Relaxed structures from a DFT study of an adlayer of TiCp on Si-terminated C49-TiSi2(021) (axes a < c < b)

They can include metastable forms and reference structures, such as a clean host or a free molecule. Learned potentials proposed many of the starting structures, and made any amorphous part.

A slab (C20H20Si84Ti46), relaxed in rev-vdW-DF2 with the first 70 atoms held:
170
Lattice="14.5656 0 0 -6.4782 13.0456 0 0 0 27.5" pbc="T T F"
Si 7.088 1.365 6
Si 4.082 3.228 6
Si 1.076 5.092 6
Si -1.93 6.956 6
Si 9.629 8.819 6
Si 6.623 10.683 6
Si 3.616 12.547 6
Si 0.186 0.299 6.371
Si 11.745 2.163 6.371
Si 8.739 4.027 6.371
Si 5.732 5.89 6.371
Si 2.726 7.754 6.371
Si -0.28 9.618 6.371
Si -3.286 11.481 6.371
Ti 4.557 0.638 7.026
Ti 1.551 2.502 7.026
Ti -1.455 4.365 7.026
Ti 10.104 6.229 7.026
Ti 7.098 8.092 7.026
Ti 4.091 9.956 7.026
Ti 1.085 11.82 7.026
Ti 9.312 1.595 7.299
Ti 6.306 3.459 7.299
Ti 3.3 5.322 7.299
Ti 0.293 7.186 7.299
Ti -2.713 9.05 7.299
Ti 8.846 10.913 7.299
Ti 5.84 12.777 7.299
Si 2.124 0.07 7.954
Si -0.882 1.933 7.954
Si 10.677 3.797 7.954
Si 7.671 5.661 7.954
Si 4.665 7.524 7.954
Si 1.658 9.388 7.954
Si -1.348 11.252 7.954
Si 6.78 0.868 8.325
Si 3.774 2.732 8.325
Si 0.768 4.595 8.325
Si -2.238 6.459 8.325
Si 9.321 8.323 8.325
Si 6.315 10.186 8.325
Si 3.309 12.05 8.325
Si 10.971 0.914 9.162
Si 7.964 2.778 9.162
Si 4.958 4.641 9.162
Si 1.952 6.505 9.162
Si -1.054 8.369 9.162
Si -4.061 10.232 9.162
Si 7.499 12.096 9.162
Si 1.062 1.712 9.533
Si 12.621 3.576 9.533
Si 9.615 5.44 9.533
Si 6.608 7.303 9.533
Si 3.602 9.167 9.533
Si 0.596 11.031 9.533
Si -2.41 12.894 9.533
Ti 8.439 0.187 10.188
Ti 5.433 2.051 10.188
Ti 2.427 3.915 10.188
Ti -0.579 5.778 10.188
Ti -3.586 7.642 10.188
Ti 7.974 9.506 10.188
Ti 4.967 11.369 10.188
Ti 13.194 1.145 10.46
Ti 10.188 3.008 10.46
Ti 7.182 4.872 10.46
Ti 4.176 6.736 10.46
Ti 1.169 8.599 10.46
Ti -1.837 10.463 10.46
Ti -4.843 12.326 10.46
Si 2.995 1.484 11.123
Si 0.004 3.335 11.113
Si 11.544 5.218 11.12
Si 8.547 7.076 11.134
Si 5.551 8.933 11.121
Si 2.52 10.805 11.114
Si -0.469 12.661 11.123
Si 10.629 0.378 11.518
Si 7.637 2.252 11.53
Si 4.634 4.115 11.531
Si 1.625 5.961 11.517
Si -1.381 7.855 11.512
Si -4.394 9.696 11.528
Si 7.183 11.576 11.514
Si 0.272 0.427 12.328
Si 11.802 2.263 12.318
Si 8.827 4.142 12.33
Si 5.796 6.021 12.329
Si 2.791 7.851 12.315
Si -0.204 9.754 12.322
Si -3.229 11.575 12.331
Si 4.953 1.277 12.743
Si -1.045 4.979 12.715
Si 4.462 10.598 12.722
Si 1.95 3.144 12.756
Si 10.479 6.871 12.764
Si 7.503 8.716 12.767
Si 1.482 12.463 12.757
Ti 0.317 7.244 13.348
Ti 9.332 1.645 13.404
Ti 6.353 3.533 13.406
Ti 3.336 5.364 13.406
Ti -2.673 9.077 13.411
Ti 8.851 10.96 13.416
Ti 5.881 12.823 13.356
Ti 2.538 0.624 13.543
Ti -0.567 2.547 13.53
Ti 11.099 4.353 13.534
Ti 8.031 6.239 13.527
Ti 4.973 8.148 13.534
Ti 2.067 9.943 13.53
Ti -1.037 11.868 13.542
Si -2.038 6.592 14.241
Si 6.345 10.419 14.254
Si 6.799 1.1 14.359
Si 3.976 2.852 14.355
Si 0.79 4.839 14.354
Si 3.508 12.181 14.356
Si 9.472 8.571 14.541
Si 2.626 7.632 14.647
Si 0.173 0.3 14.679
Si 11.673 2.023 14.652
Si 8.73 4.011 14.691
Si 5.726 5.875 14.689
Si -0.278 9.601 14.672
Si -3.372 11.343 14.673
Ti 1.687 2.728 15.404
Ti 1.219 12.036 15.405
Ti 10.381 6.332 15.469
Ti 7.049 8.348 15.472
H -2.032 4.433 16.701
H 4.809 10.156 16.753
C 11.801 5.162 17.04
H -1.613 7.091 17.014
H 4.497 7.504 17.032
C 5.58 9.453 17.061
C -2.552 6.566 17.174
C 5.416 8.056 17.204
H 7.371 10.769 17.349
C 7.747 0.22 17.406
H 1.792 0.44 17.43
H 7.83 1.305 17.383
C 1.764 1.527 17.43
H 3.933 2.079 17.411
C 0.589 2.341 17.447
C 2.891 2.387 17.425
C 2.423 3.729 17.431
H 9.993 3.908 17.401
H 3.044 4.622 17.401
C 10.463 4.889 17.4
C 6.927 9.776 17.382
C 2.354 12.344 17.429
C 0.056 12.519 17.43
H 3.41 12.604 17.449
H -0.951 12.928 17.399
H -0.438 1.985 17.466
C 1.003 3.7 17.454
H 0.35 4.569 17.481
H 2.372 10.096 17.475
H -0.317 10.319 17.502
C 1.809 11.027 17.457
C 0.392 11.144 17.469
C 10.797 7.156 17.612
C 6.662 7.504 17.62
C 9.835 6.113 17.75
C 7.595 8.576 17.736
H 6.834 6.454 17.836
H -3.908 8.213 17.823
H 8.815 6.216 18.097
H 8.626 8.507 18.059

A slab (C20H20Si84Ti46), relaxed in rev-vdW-DF2 with the first 70 atoms held:
170
Lattice="14.5656 0 0 -6.4782 13.0456 0 0 0 27.5" pbc="T T F"
Si 7.088 1.365 6
Si 4.082 3.228 6
Si 1.076 5.092 6
Si -1.93 6.956 6
Si 9.629 8.819 6
Si 6.623 10.683 6
Si 3.616 12.547 6
Si 0.186 0.299 6.371
Si 11.745 2.163 6.371
Si 8.739 4.027 6.371
Si 5.732 5.89 6.371
Si 2.726 7.754 6.371
Si -0.28 9.618 6.371
Si -3.286 11.481 6.371
Ti 4.557 0.638 7.026
Ti 1.551 2.502 7.026
Ti -1.455 4.365 7.026
Ti 10.104 6.229 7.026
Ti 7.098 8.092 7.026
Ti 4.091 9.956 7.026
Ti 1.085 11.82 7.026
Ti 9.312 1.595 7.299
Ti 6.306 3.459 7.299
Ti 3.3 5.322 7.299
Ti 0.293 7.186 7.299
Ti -2.713 9.05 7.299
Ti 8.846 10.913 7.299
Ti 5.84 12.777 7.299
Si 2.124 0.07 7.954
Si -0.882 1.933 7.954
Si 10.677 3.797 7.954
Si 7.671 5.661 7.954
Si 4.665 7.524 7.954
Si 1.658 9.388 7.954
Si -1.348 11.252 7.954
Si 6.78 0.868 8.325
Si 3.774 2.732 8.325
Si 0.768 4.595 8.325
Si -2.238 6.459 8.325
Si 9.321 8.323 8.325
Si 6.315 10.186 8.325
Si 3.309 12.05 8.325
Si 10.971 0.914 9.162
Si 7.964 2.778 9.162
Si 4.958 4.641 9.162
Si 1.952 6.505 9.162
Si -1.054 8.369 9.162
Si -4.061 10.232 9.162
Si 7.499 12.096 9.162
Si 1.062 1.712 9.533
Si 12.621 3.576 9.533
Si 9.615 5.44 9.533
Si 6.608 7.303 9.533
Si 3.602 9.167 9.533
Si 0.596 11.031 9.533
Si -2.41 12.894 9.533
Ti 8.439 0.187 10.188
Ti 5.433 2.051 10.188
Ti 2.427 3.915 10.188
Ti -0.579 5.778 10.188
Ti -3.586 7.642 10.188
Ti 7.974 9.506 10.188
Ti 4.967 11.369 10.188
Ti 13.194 1.145 10.46
Ti 10.188 3.008 10.46
Ti 7.182 4.872 10.46
Ti 4.176 6.736 10.46
Ti 1.169 8.599 10.46
Ti -1.837 10.463 10.46
Ti -4.843 12.326 10.46
Si 2.995 1.483 11.123
Si 0.004 3.336 11.114
Si 11.545 5.218 11.12
Si 8.548 7.075 11.134
Si 5.552 8.933 11.12
Si 2.519 10.805 11.113
Si -0.469 12.661 11.124
Si 10.629 0.38 11.517
Si 7.637 2.253 11.53
Si 4.633 4.115 11.53
Si 1.624 5.961 11.518
Si -1.38 7.855 11.514
Si -4.393 9.695 11.528
Si 7.184 11.575 11.512
Si 0.274 0.428 12.323
Si 11.803 2.264 12.315
Si 8.827 4.142 12.329
Si 5.796 6.021 12.331
Si 2.79 7.85 12.318
Si -0.204 9.752 12.328
Si -3.228 11.574 12.331
Si 4.953 1.277 12.743
Si -1.046 4.983 12.722
Si 4.458 10.597 12.715
Si 1.951 3.143 12.757
Si 10.482 6.869 12.768
Si 7.505 8.714 12.764
Si 1.483 12.463 12.756
Ti 5.881 12.824 13.348
Ti 9.333 1.646 13.406
Ti 6.351 3.534 13.406
Ti 3.335 5.363 13.404
Ti 0.316 7.243 13.356
Ti -2.674 9.075 13.416
Ti 8.853 10.961 13.411
Ti 2.538 0.623 13.542
Ti -0.567 2.546 13.53
Ti 11.098 4.351 13.534
Ti 8.028 6.24 13.527
Ti 4.975 8.15 13.534
Ti 2.068 9.943 13.53
Ti -1.036 11.869 13.543
Si 6.345 10.424 14.241
Si -2.043 6.59 14.255
Si 6.798 1.102 14.354
Si 3.974 2.851 14.358
Si 0.796 4.832 14.355
Si 3.518 12.178 14.354
Si 9.478 8.567 14.542
Si 11.68 2.018 14.646
Si 0.17 0.294 14.672
Si 8.727 4.014 14.688
Si 5.722 5.876 14.692
Si 2.633 7.628 14.652
Si -0.274 9.607 14.679
Si -3.373 11.344 14.673
Ti 1.685 2.719 15.405
Ti 1.228 12.043 15.404
Ti 10.355 6.295 15.472
Ti 7.069 8.388 15.469
H -1.609 5.053 16.745
H 4.412 9.466 16.706
H 10.701 3.627 17.035
C 5.393 9.138 17.042
H 6.603 11.03 17.012
C -2.575 5.445 17.056
C 10.802 4.695 17.205
C 6.554 9.955 17.173
H -2.161 7.629 17.342
C 8.285 0.096 17.431
H 6.14 0.733 17.411
H 8.817 1.045 17.402
H 3.534 1.27 17.4
C 2.682 1.945 17.429
C 2.735 3.367 17.408
C 1.399 3.858 17.431
H 3.638 3.973 17.382
C -2.865 6.801 17.377
H 5.08 6.96 17.409
C 5.748 7.819 17.405
C 1.361 10.886 17.447
H -0.875 11.136 17.428
C 0.115 11.586 17.429
C 0.396 12.976 17.424
H 0.952 0.537 17.495
C 1.32 1.56 17.465
C 0.52 2.737 17.455
H -0.566 2.769 17.473
H 1.106 4.905 17.453
H 1.49 9.806 17.467
H 3.469 11.645 17.482
C 2.402 11.852 17.455
C 9.767 5.58 17.622
C 7.626 9.132 17.61
C 10.331 6.885 17.734
H 8.746 5.281 17.841
C 7.124 7.805 17.752
H 8.635 9.478 17.819
H 7.672 6.94 18.1
H 9.823 7.786 18.056

A slab (C20H20Si84Ti46), relaxed in rev-vdW-DF2 with the first 70 atoms held:
170
Lattice="14.5656 0 0 -6.4782 13.0456 0 0 0 27.5" pbc="T T F"
Si 7.088 1.365 6
Si 4.082 3.228 6
Si 1.076 5.092 6
Si -1.93 6.956 6
Si 9.629 8.819 6
Si 6.623 10.683 6
Si 3.616 12.547 6
Si 0.186 0.299 6.371
Si 11.745 2.163 6.371
Si 8.739 4.027 6.371
Si 5.732 5.89 6.371
Si 2.726 7.754 6.371
Si -0.28 9.618 6.371
Si -3.286 11.481 6.371
Ti 4.557 0.638 7.026
Ti 1.551 2.502 7.026
Ti -1.455 4.365 7.026
Ti 10.104 6.229 7.026
Ti 7.098 8.092 7.026
Ti 4.091 9.956 7.026
Ti 1.085 11.82 7.026
Ti 9.312 1.595 7.299
Ti 6.306 3.459 7.299
Ti 3.3 5.322 7.299
Ti 0.293 7.186 7.299
Ti -2.713 9.05 7.299
Ti 8.846 10.913 7.299
Ti 5.84 12.777 7.299
Si 2.124 0.07 7.954
Si -0.882 1.933 7.954
Si 10.677 3.797 7.954
Si 7.671 5.661 7.954
Si 4.665 7.524 7.954
Si 1.658 9.388 7.954
Si -1.348 11.252 7.954
Si 6.78 0.868 8.325
Si 3.774 2.732 8.325
Si 0.768 4.595 8.325
Si -2.238 6.459 8.325
Si 9.321 8.323 8.325
Si 6.315 10.186 8.325
Si 3.309 12.05 8.325
Si 10.971 0.914 9.162
Si 7.964 2.778 9.162
Si 4.958 4.641 9.162
Si 1.952 6.505 9.162
Si -1.054 8.369 9.162
Si -4.061 10.232 9.162
Si 7.499 12.096 9.162
Si 1.062 1.712 9.533
Si 12.621 3.576 9.533
Si 9.615 5.44 9.533
Si 6.608 7.303 9.533
Si 3.602 9.167 9.533
Si 0.596 11.031 9.533
Si -2.41 12.894 9.533
Ti 8.439 0.187 10.188
Ti 5.433 2.051 10.188
Ti 2.427 3.915 10.188
Ti -0.579 5.778 10.188
Ti -3.586 7.642 10.188
Ti 7.974 9.506 10.188
Ti 4.967 11.369 10.188
Ti 13.194 1.145 10.46
Ti 10.188 3.008 10.46
Ti 7.182 4.872 10.46
Ti 4.176 6.736 10.46
Ti 1.169 8.599 10.46
Ti -1.837 10.463 10.46
Ti -4.843 12.326 10.46
Si 2.995 1.483 11.124
Si 0.004 3.336 11.114
Si 11.544 5.218 11.12
Si 8.549 7.075 11.134
Si 5.552 8.933 11.119
Si 2.519 10.805 11.113
Si -0.469 12.661 11.124
Si 10.628 0.379 11.516
Si 7.636 2.253 11.53
Si 4.633 4.115 11.53
Si 1.624 5.961 11.518
Si -1.38 7.855 11.514
Si -4.392 9.695 11.528
Si 7.184 11.575 11.512
Si 0.274 0.428 12.323
Si 11.803 2.264 12.315
Si 8.826 4.142 12.329
Si 5.796 6.021 12.331
Si 2.79 7.849 12.319
Si -0.203 9.753 12.326
Si -3.228 11.574 12.332
Si 4.953 1.278 12.745
Si -1.047 4.984 12.722
Si 4.458 10.597 12.714
Si 1.951 3.143 12.758
Si 10.482 6.869 12.768
Si 7.506 8.714 12.763
Si 1.482 12.463 12.756
Ti 5.881 12.824 13.347
Ti 9.333 1.646 13.405
Ti 6.35 3.534 13.407
Ti 3.335 5.362 13.405
Ti 0.316 7.244 13.357
Ti -2.673 9.075 13.416
Ti 8.854 10.961 13.411
Ti 2.538 0.623 13.543
Ti -0.568 2.547 13.53
Ti 11.098 4.35 13.534
Ti 8.028 6.241 13.527
Ti 4.976 8.15 13.534
Ti 2.069 9.943 13.531
Ti -1.035 11.869 13.542
Si 6.345 10.427 14.238
Si -2.045 6.59 14.257
Si 6.799 1.1 14.358
Si 3.971 2.85 14.361
Si 0.796 4.833 14.353
Si 3.517 12.178 14.352
Si 9.48 8.565 14.54
Si 11.678 2.017 14.646
Si 0.17 0.294 14.673
Si 8.726 4.014 14.688
Si 5.722 5.878 14.693
Si 2.636 7.628 14.653
Si -0.274 9.606 14.677
Si -3.37 11.344 14.674
Ti 1.679 2.719 15.405
Ti 1.231 12.039 15.404
Ti 10.351 6.29 15.474
Ti 7.072 8.395 15.468
H -1.619 5.041 16.747
H 4.441 9.544 16.707
H 10.69 3.615 17.029
C 5.412 9.188 17.041
H 6.67 11.049 17.01
C -2.585 5.432 17.059
C 10.791 4.682 17.203
C 6.593 9.976 17.173
C 8.045 0.188 17.418
H 5.811 0.341 17.426
H 8.357 1.23 17.387
H 3.489 1.253 17.418
C 2.647 1.94 17.44
C 0.497 2.762 17.448
C 2.721 3.361 17.413
C 1.392 3.87 17.425
H 3.633 3.954 17.392
H 1.113 4.922 17.441
C -2.875 6.787 17.384
H 5.046 7.017 17.399
H -2.17 7.614 17.354
C 5.735 7.859 17.399
C 1.616 10.932 17.442
C 2.428 12.102 17.428
H 3.514 12.129 17.445
C 0.224 12.765 17.44
H 0.897 0.556 17.501
C 1.28 1.574 17.468
H -0.589 2.809 17.459
H 1.969 9.904 17.456
H -0.618 10.698 17.479
C 0.252 11.35 17.456
C 9.756 5.567 17.621
C 7.645 9.126 17.609
C 10.32 6.87 17.74
C 7.111 7.811 17.746
H 8.734 5.268 17.837
H 8.661 9.449 17.817
H 7.638 6.931 18.092
H 9.812 7.769 18.067

A slab (C20H20Si84Ti46), relaxed in rev-vdW-DF2 with the first 70 atoms held:
170
Lattice="14.5656 0 0 -6.4782 13.0456 0 0 0 27.5" pbc="T T F"
Si 7.088 1.365 6
Si 4.082 3.228 6
Si 1.076 5.092 6
Si -1.93 6.956 6
Si 9.629 8.819 6
Si 6.623 10.683 6
Si 3.616 12.547 6
Si 0.186 0.299 6.371
Si 11.745 2.163 6.371
Si 8.739 4.027 6.371
Si 5.732 5.89 6.371
Si 2.726 7.754 6.371
Si -0.28 9.618 6.371
Si -3.286 11.481 6.371
Ti 4.557 0.638 7.026
Ti 1.551 2.502 7.026
Ti -1.455 4.365 7.026
Ti 10.104 6.229 7.026
Ti 7.098 8.092 7.026
Ti 4.091 9.956 7.026
Ti 1.085 11.82 7.026
Ti 9.312 1.595 7.299
Ti 6.306 3.459 7.299
Ti 3.3 5.322 7.299
Ti 0.293 7.186 7.299
Ti -2.713 9.05 7.299
Ti 8.846 10.913 7.299
Ti 5.84 12.777 7.299
Si 2.124 0.07 7.954
Si -0.882 1.933 7.954
Si 10.677 3.797 7.954
Si 7.671 5.661 7.954
Si 4.665 7.524 7.954
Si 1.658 9.388 7.954
Si -1.348 11.252 7.954
Si 6.78 0.868 8.325
Si 3.774 2.732 8.325
Si 0.768 4.595 8.325
Si -2.238 6.459 8.325
Si 9.321 8.323 8.325
Si 6.315 10.186 8.325
Si 3.309 12.05 8.325
Si 10.971 0.914 9.162
Si 7.964 2.778 9.162
Si 4.958 4.641 9.162
Si 1.952 6.505 9.162
Si -1.054 8.369 9.162
Si -4.061 10.232 9.162
Si 7.499 12.096 9.162
Si 1.062 1.712 9.533
Si 12.621 3.576 9.533
Si 9.615 5.44 9.533
Si 6.608 7.303 9.533
Si 3.602 9.167 9.533
Si 0.596 11.031 9.533
Si -2.41 12.894 9.533
Ti 8.439 0.187 10.188
Ti 5.433 2.051 10.188
Ti 2.427 3.915 10.188
Ti -0.579 5.778 10.188
Ti -3.586 7.642 10.188
Ti 7.974 9.506 10.188
Ti 4.967 11.369 10.188
Ti 13.194 1.145 10.46
Ti 10.188 3.008 10.46
Ti 7.182 4.872 10.46
Ti 4.176 6.736 10.46
Ti 1.169 8.599 10.46
Ti -1.837 10.463 10.46
Ti -4.843 12.326 10.46
Si 2.995 1.484 11.123
Si 0.004 3.335 11.113
Si 11.545 5.218 11.12
Si 8.547 7.076 11.134
Si 5.551 8.934 11.121
Si 2.52 10.805 11.115
Si -0.469 12.66 11.123
Si 10.629 0.378 11.518
Si 7.637 2.252 11.53
Si 4.633 4.114 11.53
Si 1.625 5.961 11.517
Si -1.381 7.855 11.512
Si -4.394 9.695 11.528
Si 7.183 11.576 11.514
Si 0.272 0.427 12.328
Si 11.802 2.263 12.319
Si 8.828 4.142 12.33
Si 5.796 6.02 12.329
Si 2.791 7.851 12.315
Si -0.203 9.754 12.322
Si -3.229 11.575 12.331
Si 4.953 1.277 12.742
Si -1.044 4.978 12.716
Si 4.462 10.598 12.722
Si 1.949 3.144 12.756
Si 10.479 6.87 12.763
Si 7.503 8.716 12.767
Si 1.482 12.463 12.758
Ti 0.317 7.244 13.349
Ti 9.332 1.645 13.404
Ti 6.353 3.533 13.405
Ti 3.336 5.364 13.406
Ti -2.673 9.076 13.41
Ti 8.851 10.96 13.416
Ti 5.881 12.823 13.356
Ti 2.538 0.624 13.543
Ti -0.567 2.547 13.53
Ti 11.099 4.353 13.534
Ti 8.031 6.239 13.527
Ti 4.973 8.148 13.534
Ti 2.067 9.943 13.53
Ti -1.037 11.868 13.542
Si -2.039 6.592 14.24
Si 6.345 10.419 14.255
Si 6.799 1.1 14.357
Si 3.977 2.852 14.353
Si 0.79 4.839 14.356
Si 3.507 12.18 14.358
Si 9.473 8.572 14.542
Si 2.625 7.632 14.647
Si 0.173 0.299 14.679
Si 11.674 2.023 14.652
Si 8.73 4.011 14.691
Si 5.726 5.874 14.688
Si -0.278 9.601 14.671
Si -3.372 11.342 14.673
Ti 1.69 2.727 15.404
Ti 1.215 12.038 15.405
Ti 10.381 6.332 15.469
Ti 7.051 8.348 15.47
H -2.037 4.426 16.693
H 4.802 10.143 16.751
C 11.8 5.157 17.035
H -1.608 7.083 17.011
H 4.507 7.488 17.035
C 5.577 9.444 17.06
C -2.549 6.561 17.171
C 5.423 8.047 17.206
H 7.36 10.773 17.345
C 7.679 0.23 17.398
H 1.907 0.439 17.415
H 7.712 1.317 17.373
C 1.828 1.524 17.422
H 3.969 2.178 17.402
C 2.913 2.437 17.417
C 2.382 3.755 17.433
H 9.99 3.907 17.4
H 2.958 4.677 17.405
C 10.462 4.887 17.399
C 6.923 9.776 17.38
C 2.326 12.404 17.432
C 0.023 12.475 17.42
H -1.002 12.836 17.382
H -0.393 1.878 17.475
C 0.616 2.282 17.452
C 0.965 3.658 17.463
H 0.272 4.495 17.496
H 2.445 10.161 17.496
H -0.247 10.259 17.509
C 0.422 11.117 17.472
C 1.841 11.065 17.469
H 3.368 12.712 17.452
C 10.803 7.153 17.613
C 6.673 7.503 17.62
C 7.599 8.582 17.734
C 9.838 6.112 17.752
H 6.852 6.454 17.837
H -3.9 8.21 17.826
H 8.82 6.217 18.103
H 8.631 8.519 18.054

A slab (C25H25Si84Ti47), relaxed in rev-vdW-DF2 with the first 70 atoms held:
181
Lattice="14.5656 0 0 -6.4782 13.0456 0 0 0 27.5" pbc="T T F"
Si 7.088 1.365 6
Si 4.082 3.228 6
Si 1.076 5.092 6
Si -1.93 6.956 6
Si 9.629 8.819 6
Si 6.623 10.683 6
Si 3.616 12.547 6
Si 0.186 0.299 6.371
Si 11.745 2.163 6.371
Si 8.739 4.027 6.371
Si 5.732 5.89 6.371
Si 2.726 7.754 6.371
Si -0.28 9.618 6.371
Si -3.286 11.481 6.371
Ti 4.557 0.638 7.026
Ti 1.551 2.502 7.026
Ti -1.455 4.365 7.026
Ti 10.104 6.229 7.026
Ti 7.098 8.092 7.026
Ti 4.091 9.956 7.026
Ti 1.085 11.82 7.026
Ti 9.312 1.595 7.299
Ti 6.306 3.459 7.299
Ti 3.3 5.322 7.299
Ti 0.293 7.186 7.299
Ti -2.713 9.05 7.299
Ti 8.846 10.913 7.299
Ti 5.84 12.777 7.299
Si 2.124 0.07 7.954
Si -0.882 1.933 7.954
Si 10.677 3.797 7.954
Si 7.671 5.661 7.954
Si 4.665 7.524 7.954
Si 1.658 9.388 7.954
Si -1.348 11.252 7.954
Si 6.78 0.868 8.325
Si 3.774 2.732 8.325
Si 0.768 4.595 8.325
Si -2.238 6.459 8.325
Si 9.321 8.323 8.325
Si 6.315 10.186 8.325
Si 3.309 12.05 8.325
Si 10.971 0.914 9.162
Si 7.964 2.778 9.162
Si 4.958 4.641 9.162
Si 1.952 6.505 9.162
Si -1.054 8.369 9.162
Si -4.061 10.232 9.162
Si 7.499 12.096 9.162
Si 1.062 1.712 9.533
Si 12.621 3.576 9.533
Si 9.615 5.44 9.533
Si 6.608 7.303 9.533
Si 3.602 9.167 9.533
Si 0.596 11.031 9.533
Si -2.41 12.894 9.533
Ti 8.439 0.187 10.188
Ti 5.433 2.051 10.188
Ti 2.427 3.915 10.188
Ti -0.579 5.778 10.188
Ti -3.586 7.642 10.188
Ti 7.974 9.506 10.188
Ti 4.967 11.369 10.188
Ti 13.194 1.145 10.46
Ti 10.188 3.008 10.46
Ti 7.182 4.872 10.46
Ti 4.176 6.736 10.46
Ti 1.169 8.599 10.46
Ti -1.837 10.463 10.46
Ti -4.843 12.326 10.46
Si 3.008 1.47 11.108
Si -0.011 3.352 11.113
Si 11.548 5.203 11.138
Si 8.553 7.071 11.114
Si 5.526 8.94 11.11
Si 2.538 10.798 11.123
Si -0.476 12.666 11.123
Si 10.65 0.4 11.528
Si 7.648 2.261 11.528
Si 4.631 4.1 11.515
Si 1.632 5.989 11.508
Si -1.388 7.831 11.524
Si -4.381 9.715 11.51
Si 7.159 11.561 11.516
Si 0.24 0.4 12.315
Si 5.8 5.985 12.314
Si 2.806 7.889 12.318
Si -0.224 9.71 12.329
Si -3.203 11.611 12.321
Si 11.822 2.286 12.374
Si 8.814 4.149 12.376
Si 1.965 3.114 12.719
Si 7.463 8.736 12.724
Si 4.946 1.282 12.759
Si -1.08 5.011 12.753
Si 10.515 6.852 12.753
Si 4.495 10.592 12.765
Si 1.483 12.46 12.758
Ti 9.352 1.656 13.385
Ti 6.328 3.492 13.391
Ti 3.329 5.381 13.357
Ti 0.343 7.217 13.393
Ti -2.709 9.107 13.395
Ti 8.886 10.963 13.362
Ti 5.862 12.812 13.395
Ti 2.428 0.685 13.527
Ti -0.463 2.5 13.513
Ti 11.055 4.405 13.543
Ti 7.992 6.285 13.515
Ti 5.079 8.07 13.529
Ti 1.967 9.997 13.543
Ti -0.94 11.802 13.542
Si 0.941 4.723 14.199
Si 9.355 8.529 14.211
Si 6.934 0.992 14.329
Si 3.805 2.962 14.345
Si 3.348 12.244 14.34
Si 6.501 10.312 14.354
Si -2.053 6.744 14.502
Si 0.108 0.172 14.648
Si 5.653 5.762 14.649
Si 2.736 7.739 14.665
Si -0.374 9.471 14.671
Si -3.304 11.485 14.668
Si 11.817 2.152 14.796
Si 8.693 4.071 14.8
Ti 4.627 0.821 15.418
Ti 4.208 10.091 15.426
Ti -1.205 4.493 15.477
Ti 10.124 6.489 15.465
Ti 10.421 3.381 16.502
H 7.925 1.642 16.597
H 1.337 2.996 16.59
H 10.259 0.341 16.651
H 7.698 8.103 16.653
H 1.305 5.689 16.898
H -4.421 9.232 16.938
C 0.508 3.589 16.97
C 8.596 7.605 17.009
C 0.479 5.011 17.107
C 9.893 8.192 17.134
H 2.287 0.306 17.332
C 9.995 1.183 17.282
C 8.758 1.873 17.254
H 4.548 7.699 17.326
C 3.349 0.532 17.388
C 3.93 1.827 17.445
H 13.55 2.033 17.358
C -0.737 3.083 17.372
H 7.859 5.549 17.371
C 8.684 6.255 17.38
C 4.373 8.771 17.387
H 2.128 8.933 17.379
C 3.1 9.42 17.413
H -2.172 11.542 17.427
C -2.067 12.625 17.433
C 5.637 0.286 17.509
C 5.34 1.676 17.512
H 6.057 2.49 17.547
H 3.399 2.775 17.457
H 6.444 9.62 17.502
C 5.37 9.776 17.475
C 3.32 10.816 17.512
C 4.723 11.037 17.545
H 0.149 12.886 17.547
C -0.796 5.382 17.588
C 10.789 7.193 17.571
H 2.548 11.581 17.55
H 5.227 11.998 17.607
C -1.573 4.185 17.746
C 10.05 5.968 17.712
H -1.092 6.391 17.849
H -2.731 7.351 17.805
C 8.807 2.909 18.222
C 10.812 1.786 18.271
H 12.078 4.108 18.326
H 10.384 5.103 18.279
H 8.008 3.607 18.46
H 11.816 1.478 18.552
C 10.072 2.844 18.858
H 10.406 3.476 19.68
